Relaxed surfaces of Mn6Zn2CN (P4/mmm)

Miller indices refer to the conventional cell with roughly a = 3.9 Å, c = 7.6 Å. A slab's termination, or an adsorbate's site, needn't be the most stable one. Unless it was free, the lattice is the bulk crystal's, which may come from another functional.

A (001) slab (2 C, 12 Mn, 2 N and 4 Zn atoms, net moment 11.5 μB), relaxed in r2SCAN with the first 10 atoms held:
20
Lattice="3.991 0 0 0 3.991 0 0 0 28.0463" pbc="T T F"
C 0 0 11.072
Mn 1.996 0 11.072
Mn 0 1.996 11.072
Zn 1.996 1.996 12.943
Mn 0 0 13.042
N 0 0 15.004
Mn 1.996 0 15.004
Mn 0 1.996 15.004
Mn 0 0 16.966
Zn 1.996 1.996 17.065
N 0 0 7.13
Mn 1.996 0 7.259
Mn 0 1.996 7.259
Mn 0 0 9.094
Zn 1.996 1.996 9.241
C 0 0 18.927
Mn 1.996 0 18.944
Mn 0 1.996 18.944
Zn 1.996 1.996 20.683
Mn 0 0 20.973

A (100) slab (3 C, 18 Mn, 3 N and 6 Zn atoms, net moment 18.4 μB), relaxed in r2SCAN with the first 10 atoms held:
30
Lattice="3.991 0 0 0 7.864 0 0 0 24.2575" pbc="T T F"
Mn 0 0 11.131
Zn 1.996 1.871 11.131
Mn 0 3.932 11.131
Zn 1.996 5.993 11.131
C 0 0 13.127
Mn 1.996 0 13.127
Mn 0 1.97 13.127
N 0 3.932 13.127
Mn 1.996 3.932 13.127
Mn 0 5.894 13.127
Mn 0 3.932 7.032
Mn 0 0 7.092
Zn 1.996 1.931 7.279
Zn 1.996 5.933 7.279
C 0 0 9.132
Mn 1.996 0 9.108
Mn 0 1.97 9.13
N 0 3.932 9.145
Mn 1.996 3.932 9.12
Mn 0 5.894 9.13
Mn 0 0 15.118
Zn 1.996 1.878 15.11
Mn 0 3.932 15.125
Zn 1.996 5.986 15.11
Mn 1.996 0 17.145
Mn 0 1.978 17.062
N 0 3.932 17.123
Mn 0 5.886 17.062
C 0 0 17.211
Mn 1.996 3.932 17.158

A (201) slab (6 C, 36 Mn, 6 N and 12 Zn atoms, net moment 37.9 μB), relaxed in r2SCAN with the first 25 atoms held:
60
Lattice="3.991 0 0 0 16.2265 0 0 0 25.4028" pbc="T T F"
Mn 0 0.928 10.526
Zn 1.996 8.945 10.501
N 0 2.83 11.008
Mn 1.996 2.83 11.008
Mn 0 10.943 11.008
Mn 0 4.731 11.491
Zn 1.996 12.941 11.515
C 0 6.641 11.976
Mn 1.996 6.641 11.976
Mn 0 14.754 11.976
Zn 1.996 0.341 12.436
Mn 0 8.551 12.46
Mn 0 2.339 12.943
N 0 10.452 12.943
Mn 1.996 10.452 12.943
Zn 1.996 4.337 13.45
Mn 0 12.353 13.425
Mn 0 6.15 13.91
C 0 14.263 13.91
Mn 1.996 14.263 13.91
Zn 1.996 7.963 14.37
Mn 0 16.173 14.394
N 0 1.848 14.877
Mn 1.996 1.848 14.877
Mn 0 9.961 14.877
Mn 1.996 3.715 7.112
N 0 3.809 7.174
Mn 0 12.435 7.153
Mn 0 5.624 7.741
Zn 1.996 13.954 7.798
C 0 7.624 8.017
Mn 1.996 7.613 8.07
Mn 0 15.723 8.072
Mn 0 9.517 8.625
Zn 1.996 1.299 8.704
Mn 0 3.152 8.986
N 0 11.451 8.994
Mn 1.996 11.47 9.065
Zn 1.996 5.298 9.604
Mn 0 13.341 9.634
Mn 0 7.142 10.046
Mn 1.996 15.269 10.039
C 0 15.254 10.058
Mn 0 3.759 15.294
Zn 1.996 11.943 15.38
Mn 1.996 5.637 15.816
C 0 5.652 15.836
Mn 0 13.771 15.84
Mn 0 7.557 16.449
Zn 1.996 15.688 16.376
N 0 9.486 16.781
Mn 0 1.48 16.949
Mn 1.996 9.409 16.911
Zn 1.996 3.326 17.138
Mn 0 11.38 17.246
Mn 0 5.024 17.77
Mn 1.996 13.267 17.808
C 0 13.275 17.87
Zn 1.996 6.817 18.039
Mn 0 15.303 18.147
